Relaxed structures: amorphous Sb22Ge12Si7Se59

A learned potential made each cell by melting and quenching, and DFT then relaxed it at 0 K.

A cell of the glass, with its volume free (12 Ge, 22 Sb, 59 Se and 7 Si atoms), relaxed in r2SCAN+rVV10:
100
Lattice="14.5842 0 0 0 14.5842 0 0 0 14.5842" pbc="T T T"
Sb 12.481 4.82 0.077
Sb 14.542 9.72 0.063
Sb 4.979 14.087 0.088
Se 9.983 4.846 0.756
Se 1.918 8.3 0.843
Sb 8.108 10.247 0.976
Sb 9.616 2.116 1.126
Se 12.24 1.653 1.17
Sb 3.769 11.668 1.163
Se 7.819 7.758 1.621
Se 3.176 2.192 1.659
Se 8.954 13.69 1.822
Se 0.064 14.078 1.766
Sb 12.628 12.231 1.856
Sb 5.297 7.625 2.062
Ge 6.583 13.796 2.255
Sb 3.211 4.659 2.539
Se 5.75 5.139 2.535
Se 10.214 10.295 2.548
Se 14.18 10.282 2.606
Sb 13.915 6.406 2.861
Se 6.196 11.676 3.341
Sb 2.471 12.931 3.461
Se 6.273 0.937 3.887
Sb 3.549 0.964 3.885
Se 14.347 4.002 3.873
Se 11.647 6.981 3.957
Sb 9.546 12.377 4.04
Se 12.043 13.101 4.186
Se 8.767 4.638 4.544
Se 1.182 7.25 4.507
Se 4.598 8.523 4.515
Se 3.266 4.206 5.095
Si 1.198 5.113 5.279
Se 8.26 8.387 5.279
Sb 11.229 4.86 5.415
Sb 4.553 12.126 5.363
Se 10.227 0.921 5.766
Si 8.366 6.243 6.097
Si 6.149 8.171 6.119
Ge 5.468 0.033 6.261
Se 0.203 12.208 6.35
Se 1.165 1.284 6.629
Se 13.268 8.696 6.723
Se 6.278 6.037 6.976
Se 2.221 8.956 7.35
Se 7.352 13.393 7.296
Se 0.754 5.219 7.5
Se 10.145 6.009 7.535
Sb 12.095 0.475 7.61
Ge 8.75 0.659 7.594
Se 7.698 2.801 7.628
Sb 10.935 9.231 7.725
Se 6.067 9.753 7.777
Ge 1.073 13.784 7.846
Ge 0.32 2.958 8.135
Se 11.494 11.798 8.125
Se 12.542 2.963 8.202
Sb 0.107 10.276 8.185
Se 3.214 12.959 8.425
Se 4.3 1.862 8.763
Sb 3.879 9.617 9.199
Se 10.226 0.418 9.449
Si 6.372 2.433 9.407
Se 14.393 13.962 9.872
Se 4.126 7.152 10.051
Se 8.265 11.193 10.225
Ge 3.842 14.531 10.199
Se 1.258 3.059 10.3
Se 11.326 8.844 10.288
Se 12.924 5.651 10.575
Sb 10.867 11.385 10.601
Se 6.247 4.291 10.733
Ge 1.556 0.751 10.833
Ge 6.111 13.224 10.785
Se 7.202 0.955 10.991
Se 7.833 7.468 10.954
Se 9.586 4.088 11.516
Se 0.285 8.819 11.55
Se 12.866 2.041 11.746
Si 5.67 7.542 11.721
Si 7.906 9.593 11.83
Ge 11.841 4.16 12.126
Si 14.037 6.841 12.174
Sb 5.498 2.509 12.511
Se 5.7 9.744 12.492
Se 1.223 5.534 12.864
Sb 2.628 7.703 12.902
Se 12.93 13.271 13.027
Se 1.573 1.017 13.233
Se 6.69 12.874 13.182
Ge 8.282 5.11 13.348
Se 9.594 0.878 13.442
Se 4.987 6.218 13.44
Se 9.552 9.736 13.425
Ge 11.941 0.844 13.529
Se 1.823 11.758 13.802
Se 12.537 7.345 13.871
Ge 0.444 13.722 14.08
Se 6.958 3.054 14.459

A cell of the glass, with its volume free (12 Ge, 22 Sb, 59 Se and 7 Si atoms), relaxed in r2SCAN+rVV10:
100
Lattice="14.5818 0 0 0 14.5818 0 0 0 14.5818" pbc="T T T"
Se 11.991 0.39 0.125
Sb 0.282 1.956 0.067
Sb 3.837 5.175 0.152
Se 13.271 8.792 0.327
Se 1.391 11.469 0.349
Se 13.343 4.011 0.457
Se 7.987 4.967 0.649
Se 9.66 8.071 0.682
Sb 5.855 12.663 0.804
Ge 5.629 2.919 1.325
Ge 2.895 9.758 1.29
Se 7.838 11.035 1.264
Se 5.814 7.81 1.413
Se 2.761 14.226 1.395
Se 7.629 1.142 1.668
Sb 9.463 3.13 1.882
Ge 13.341 10.031 2.342
Se 13.095 12.394 2.318
Sb 3.529 1.778 2.739
Se 1.862 5.3 2.866
Ge 4.208 6.091 3.032
Se 4.282 11.032 3.034
Se 0.883 9.147 3.068
Se 11.087 0.965 3.392
Ge 3.262 13.121 3.428
Se 5.504 4.006 3.735
Sb 6.72 8.661 3.739
Se 9.157 12.632 3.721
Se 11.433 4.803 3.801
Se 11.554 9.523 3.84
Ge 11.415 11.892 3.929
Se 14.454 2.195 3.988
Se 8.552 6.789 4.08
Se 4.955 0.032 4.252
Sb 13.497 6.305 4.362
Ge 12.236 2.705 4.538
Se 1.474 13.001 5.004
Sb 0.919 4.333 5.055
Se 4.795 7.479 5.082
Se 8.387 2.988 5.439
Sb 7.03 5.314 5.546
Sb 1.847 9.928 5.471
Sb 9.861 14.45 5.476
Se 11.882 12.873 6.072
Sb 2.641 0.579 6.171
Se 1.584 7.397 6.405
Se 12.481 6.92 6.677
Sb 9.63 10.48 6.681
Se 14.237 10.392 6.754
Se 4.973 12.007 6.794
Se 11.861 2.478 6.908
Se 3.658 3.373 7.112
Si 9.75 3.32 7.213
Se 7.374 9.207 7.3
Si 14.252 8.164 7.353
Se 0.566 1.124 7.835
Se 8.589 12.549 7.888
Se 9.518 5.493 7.983
Si 6.69 11.243 8.098
Sb 3.971 13.773 8.441
Se 6.098 0.768 8.536
Ge 1.827 2.918 8.642
Se 11.131 9.682 8.608
Se 0.196 4.606 8.746
Si 4.935 2.665 8.911
Se 9.179 2.229 9.172
Se 6.152 4.599 9.204
Si 8.383 4.309 9.606
Se 14.202 8.197 9.637
Se 3.302 7.022 9.739
Ge 1.057 6.375 10.111
Se 6.009 11.182 10.224
Sb 9.416 8.579 10.273
Se 3.264 2.472 10.497
Ge 0.893 14.01 11.017
Sb 11.103 11.803 11.156
Se 10.864 14.447 11.169
Se 2.099 10.46 11.318
Se 9.013 5.27 11.586
Sb 8.293 10.98 11.654
Sb 3.735 8.435 11.833
Se 11.558 8.428 11.818
Se 14.184 1.627 11.974
Se 0.561 5.665 12.302
Se 6.634 2.247 12.492
Se 13.865 12.622 12.478
Se 2.915 13.931 12.478
Se 5.255 5.575 12.579
Si 12.674 14.533 12.552
Ge 7.297 4.445 13.038
Se 6.738 13.507 12.989
Si 2.705 11.774 13.095
Sb 8.366 0.76 13.688
Sb 1.919 7.247 13.81
Se 4.742 10.879 13.797
Se 10.608 11.627 13.766
Ge 11.139 9.332 13.96
Sb 11.206 2.814 14.064
Se 2.685 2.87 14.139
Sb 7.431 9.01 14.286

A cell of the glass, with its volume free (12 Ge, 22 Sb, 59 Se and 7 Si atoms), relaxed in r2SCAN+rVV10:
100
Lattice="14.5175 0 0 0 14.5175 0 0 0 14.5175" pbc="T T T"
Sb 0.533 7.034 0.047
Ge 9.199 4.979 0.187
Se 12.301 2.621 0.66
Se 2.009 9.594 0.672
Sb 10.947 9.37 0.808
Se 1.258 3.745 0.89
Se 8.438 8.47 0.969
Sb 7.479 10.907 1.435
Si 6.067 0.977 1.456
Se 3.878 1.614 1.545
Se 6.064 5.563 1.552
Se 12.726 6.438 1.725
Se 5.262 9.739 2.119
Sb 0.793 14.347 2.287
Se 7.598 2.396 2.353
Sb 13.637 3.958 2.443
Se 13.823 12.157 2.361
Se 10.222 14.152 2.733
Se 6.386 13.701 2.873
Sb 6.541 7.564 3.043
Si 8.218 0.449 3.441
Se 2.738 13.127 3.577
Se 10.755 3.183 3.738
Se 3.169 3.842 3.754
Se 9.575 6.566 3.825
Sb 1.167 11.074 3.773
Se 3.579 7.475 3.92
Se 14.229 1.001 4.352
Se 12.41 9.148 4.361
Se 8.943 10.475 4.494
Sb 10.991 0.84 4.947
Ge 10.199 8.51 4.953
Sb 4.9 2.51 5.185
Ge 3.564 5.56 5.318
Sb 4.275 9.713 5.351
Sb 12.109 11.474 5.472
Se 8.44 0.789 5.663
Se 12.918 5.63 5.667
Sb 10.47 4.813 5.758
Se 6.021 12.215 6.012
Ge 1.155 14.283 6.12
Se 5.617 4.795 6.248
Sb 0.955 8.142 6.164
Se 0.105 11.614 6.196
Se 6.153 8.291 6.39
Se 2.785 2.019 6.666
Se 1.797 5.765 6.893
Sb 7.726 10.334 6.888
Ge 13.982 2.889 7.119
Se 10.042 8.292 7.346
Se 11.425 2.535 7.544
Se 2.783 9.419 7.482
Ge 12.463 6.245 8.028
Se 9.772 12.417 8.065
Si 5.448 12.961 8.101
Se 13.915 8.25 8.237
Sb 11.626 10.291 8.165
Se 6.046 0.593 8.437
Se 0.182 0.704 8.418
Se 3.19 12.887 8.4
Sb 3.431 0.935 8.952
Se 14.011 4.425 9.215
Ge 12.341 14.491 9.351
Se 6.332 11.464 9.617
Ge 11.864 3.442 9.729
Se 3.361 4.269 9.819
Se 7.089 3.711 9.882
Si 8.584 11.983 9.933
Sb 2.966 6.86 10.047
Se 14.387 11.496 9.955
Se 10.496 5.274 10.361
Se 5.522 7.033 10.461
Si 5.318 4.76 10.885
Se 9.262 10.107 11.059
Se 12.011 1.62 11.178
Sb 0.67 9.32 11.264
Sb 12.591 12.61 11.441
Se 3.011 10.321 11.547
Se 8.844 13.577 11.544
Ge 8.644 4.34 11.576
Sb 1.848 13.461 12.081
Se 2.824 1.45 12.42
Se 13.64 5.486 12.685
Se 2.543 6.777 12.707
Si 8.766 11.603 12.744
Se 8.254 6.388 12.76
Se 5.207 4.185 13.056
Se 11.374 8.214 13.078
Se 9.132 2.909 13.344
Se 14.099 13.785 13.28
Sb 14.262 2.947 13.456
Ge 3.794 8.899 13.471
Se 6.672 11.213 13.5
Se 6.255 0.534 13.763
Ge 5.777 6.484 13.751
Sb 14.182 9.696 13.98
Si 3.985 0.461 14.071
Ge 11.615 5.924 14.063
Se 3.145 12.883 14.284
Se 10.333 11.787 14.402

A cell of the glass, with its volume free (12 Ge, 22 Sb, 59 Se and 7 Si atoms), relaxed in r2SCAN+rVV10:
100
Lattice="14.2964 0 0 0 14.2964 0 0 0 14.2964" pbc="T T T"
Se 4.846 12.945 0.051
Se 13.506 10.027 0.294
Sb 2.488 12.012 0.57
Se 11.392 3.297 0.673
Se 12.552 13.908 0.689
Se 0.466 3.03 0.858
Se 5.759 9.483 1.163
Sb 2.732 4.255 1.302
Se 5.367 5.694 1.318
Se 1.675 6.968 1.304
Ge 9.936 13.06 1.405
Se 4.149 1.582 1.547
Se 7.694 3.427 1.606
Sb 8.364 9.569 1.709
Se 11.172 7.618 1.934
Sb 6.683 1.058 2.099
Ge 9.807 2.651 2.326
Si 12.618 9.315 2.286
Se 2.652 10.643 2.798
Se 7.76 12.01 2.945
Sb 14.142 6.248 3.148
Se 11.624 11.241 3.06
Se 0.972 14.021 3.147
Se 9.894 0.543 3.315
Sb 4.637 7.036 3.468
Se 7.511 7.355 3.83
Se 13.445 2.571 3.966
Se 14.04 8.726 3.975
Sb 3.706 1.528 4.184
Si 2.2 12.372 4.199
Se 10.001 4.133 4.28
Se 1.93 5.439 4.547
Se 6.322 1.65 4.611
Sb 10.368 7.471 4.619
Se 4.214 13.316 4.761
Ge 10.566 10.067 4.918
Sb 5.933 5.007 5.084
Sb 13.719 0.26 5.209
Ge 8.431 11.344 5.166
Si 12.023 3.61 5.381
Se 6.34 10.426 5.893
Se 12.803 5.722 5.964
Ge 9.006 2.335 6.1
Ge 7.131 8.209 6.052
Se 1.175 11.746 6.123
Se 4.061 3.659 6.498
Se 1.403 1.269 6.628
Se 12.117 10.65 6.644
Se 5.281 6.948 6.805
Se 8.914 13.061 6.8
Sb 1.019 5.218 6.975
Se 11.39 2.362 7.126
Se 1.379 7.801 7.221
Se 9.148 8.181 7.273
Ge 2.644 13.36 7.377
Se 7.916 4.184 7.465
Ge 10.788 12.065 7.919
Se 5.905 0.579 8.292
Sb 5.648 3.186 8.53
Sb 11.004 5.632 8.617
Ge 0.463 1.484 9.021
Se 11.958 13.789 8.979
Ge 7.68 10.88 9.296
Se 12.372 7.742 9.415
Si 1.751 8.213 9.443
Sb 7.492 6.564 9.602
Se 1.093 13.39 9.604
Se 2.668 2.452 9.835
Se 12.843 4.213 9.824
Se 3.874 8.955 9.788
Se 10.148 10.848 9.912
Se 8.745 1.899 10.185
Se 0.499 9.906 10.307
Si 6.908 0.524 10.36
Si 13.43 6.212 10.736
Se 1.453 6.295 10.694
Sb 3.202 0.111 10.883
Se 9.59 5.71 10.898
Ge 2.745 10.856 10.954
Se 7.047 12.662 11.05
Se 7.351 8.893 11.072
Sb 10.445 13.353 11.182
Se 5.984 5.19 11.308
Se 12.352 1.355 11.913
Se 5.8 1.528 12.105
Sb 7.75 3.369 12.152
Sb 9.588 8.594 12.464
Sb 13.057 13.134 12.494
Sb 1.076 3.029 12.615
Se 12.808 6.296 12.948
Se 1.89 0.596 13.069
Se 3.32 4.269 13.114
Ge 5.55 10.873 13.265
Sb 0.477 7.996 13.43
Se 3.064 9.88 13.396
Sb 5.801 7.423 13.729
Se 9.186 0.48 13.76
Se 9.064 10.857 13.797
Si 11.284 1.254 13.964
Se 8.37 7.046 14.205

A cell of the glass, with its volume free (12 Ge, 22 Sb, 59 Se and 7 Si atoms), relaxed in r2SCAN+rVV10:
100
Lattice="14.461 0 0 0 14.461 0 0 0 14.461" pbc="T T T"
Se 10.815 6.956 0.101
Sb 3.596 5.675 0.241
Se 7.868 4.926 0.315
Sb 2.403 11.232 0.308
Se 14.213 0.96 0.48
Sb 12.556 8.909 0.488
Sb 8.527 8.07 0.687
Se 5.502 1.865 0.919
Se 10.646 1.764 1.031
Se 7.86 13.556 0.977
Se 4.851 11.35 1.125
Se 2.205 3.825 1.433
Sb 2.094 0.626 1.554
Se 1.753 9.074 1.627
Se 9.619 10.273 1.679
Se 13.065 4.378 2.34
Se 1.141 12.596 2.268
Si 7.324 5.217 2.505
Se 5.08 5.398 2.866
Sb 0.849 5.486 2.948
Se 13.059 8.276 2.936
Sb 4.865 13.07 3.078
Sb 11.525 6.245 3.233
Se 8.197 7.228 3.161
Sb 9.782 0.717 3.328
Sb 5.179 2.826 3.317
Se 11.92 13.428 3.595
Se 7.77 3.412 3.841
Se 4.864 8.743 3.782
Ge 2.642 9.561 3.762
Se 0.519 1.594 4.071
Sb 6.825 11.364 4.489
Sb 2.538 12.153 4.475
Ge 12.925 0.735 4.961
Se 11.091 2.226 5.047
Se 1.355 8.248 5.265
Se 8.337 13.258 5.311
Sb 0.621 3.895 5.414
Se 10.058 9.914 5.454
Se 3.153 4.344 5.632
Se 12.417 6.558 5.764
Sb 4.96 7.3 5.984
Se 13.502 10.711 5.959
Sb 11.296 12.157 6.1
Se 4.648 0.863 6.167
Ge 12.039 8.859 6.214
Se 7.112 8.62 6.617
Se 5.08 11.562 6.585
Ge 1.724 0.007 6.85
Se 13.489 14.287 7.048
Sb 2.8 8.762 7.362
Se 7.055 4.559 7.453
Sb 9.013 6.357 7.491
Sb 6.363 13.732 7.512
Sb 3.898 2.876 7.721
Se 1.451 2.227 8.016
Se 10.431 4.214 8.316
Se 1.529 6.775 8.51
Se 11.685 8.32 8.538
Ge 6.064 9.905 8.497
Se 8.521 1.16 8.978
Si 8.406 3.479 8.97
Se 8.02 11.459 8.954
Se 2.262 13.173 8.999
Se 4.701 6.136 9.338
Se 0.249 10.332 9.385
Se 11.478 12.102 9.488
Ge 4.511 13.585 9.517
Se 13.682 4.189 9.72
Si 12.481 10.086 9.743
Se 8.541 7.595 9.81
Sb 13.606 13.664 10.116
Ge 0.829 8.201 10.309
Ge 6.782 6.224 10.499
Se 5.123 1.125 10.863
Ge 7.387 0.391 11.032
Se 11.877 0.968 10.962
Se 7.786 4.151 11.069
Ge 7.216 12.246 11.056
Sb 11.826 5.335 11.197
Se 4.892 11.863 11.158
Si 13.44 2.591 11.326
Se 1.027 1.542 11.401
Si 3.832 6.802 11.376
Se 2.847 8.856 11.427
Ge 13.425 7.424 11.781
Se 11.919 9.338 11.811
Se 2.569 5.141 12.239
Se 5.826 7.153 12.508
Se 14.241 12.578 12.456
Se 8.511 1.631 12.742
Se 7.825 10.583 12.71
Si 0.755 0.044 13.114
Se 12.73 3.801 13.118
Se 10.75 13.012 13.426
Sb 5.638 3.86 13.748
Se 2.953 14.184 13.705
Se 14.392 7.344 13.945
Si 9.485 0.258 14.277
Ge 9.006 11.74 14.389

A cell of the glass, with its volume free (12 Ge, 22 Sb, 59 Se and 7 Si atoms), relaxed in r2SCAN+rVV10:
100
Lattice="14.559 0 0 0 14.559 0 0 0 14.559" pbc="T T T"
Ge 13.136 10.721 0.082
Sb 2.38 0.66 0.327
Se 11.98 2.292 0.563
Si 9.892 1.495 0.746
Ge 10.177 8.02 0.712
Se 0.961 2.735 0.885
Se 6.746 5.736 1.13
Sb 13.74 7.005 1.089
Se 2.966 6.236 1.154
Si 5.668 9.843 1.334
Se 11.223 5.76 1.389
Se 8.274 2.842 1.637
Se 4.597 1.387 1.751
Se 7.865 10.255 1.766
Se 4.401 11.705 1.839
Se 9.621 14.021 1.793
Se 1.487 9.705 2.551
Se 12.795 9.459 2.942
Se 4.957 8.418 3.021
Sb 3.405 3.264 3.295
Si 3.517 10.232 3.352
Se 0.002 6.115 3.657
Se 2.046 13.576 3.668
Sb 11.903 11.682 3.84
Se 13.506 0.955 4.015
Se 8.202 7.17 4.123
Se 5.3 4.809 4.216
Ge 10.774 8.032 4.265
Sb 7.318 9.647 4.327
Se 6.172 13.489 4.425
Se 11.314 3.862 4.621
Sb 0.272 8.517 4.567
Se 8.021 2.002 5.025
Se 9.954 10.319 5.182
Se 3.613 1.898 5.476
Se 3.777 10.713 5.535
Sb 3.843 13.351 5.599
Sb 0.361 14.037 5.597
Ge 12.504 2.197 5.778
Se 3.011 7.567 5.775
Ge 9.282 3.925 5.915
Se 13.442 11.868 5.88
Ge 7.577 5.835 6.118
Sb 2.02 5.121 6.157
Se 11.811 7.155 6.331
Sb 5.67 3.424 6.396
Sb 7.72 14.31 6.379
Se 11.233 0.568 6.963
Se 14.338 2.771 7.218
Se 6.675 9.277 7.378
Se 0.437 6.41 7.766
Ge 8.298 7.535 7.818
Si 2.052 8.019 7.821
Se 4.055 4.957 7.919
Se 5.721 0.34 7.954
Se 0.903 9.954 8.041
Sb 10.753 8.728 8.07
Se 9.755 3.827 8.281
Si 10.469 1.744 8.761
Se 2.706 1.562 8.975
Se 4.388 11.497 9.033
Sb 13.171 4.151 9.171
Se 9.041 0.183 9.636
Se 3.489 7.82 9.591
Ge 5.768 9.307 9.668
Si 6.858 0.914 9.894
Se 7.517 6.687 9.925
Ge 3.822 3.554 10.072
Se 11.328 7.213 10.175
Sb 2.332 10.336 10.173
Se 1.039 12.945 10.219
Se 11.996 12.894 10.209
Se 6.394 3.051 10.296
Se 11.986 2.143 10.44
Se 0.701 4.169 10.724
Se 8.982 10.164 10.838
Sb 3.854 13.644 10.796
Sb 0.989 1.537 10.917
Ge 9.235 7.813 11.131
Sb 11.574 10.532 11.354
Se 6.437 13.916 11.532
Se 5.163 5.556 12.438
Si 1.021 12.371 12.431
Se 3.148 1.537 12.503
Sb 11.947 14.108 12.469
Se 0.091 10.318 12.656
Se 3.265 12.238 12.971
Se 9.147 1.005 13.144
Se 8.671 7.178 13.335
Ge 7.412 4.778 13.465
Se 14.183 5.488 13.634
Se 10.987 11.882 13.567
Se 14.448 13.881 13.706
Sb 10.945 4.339 13.79
Se 12.111 8.554 13.756
Sb 2.04 4.584 13.905
Se 5.154 9.008 13.867
Sb 6.614 1.828 14.477
Ge 4.983 6.665 14.475
Sb 7.819 13.665 14.49
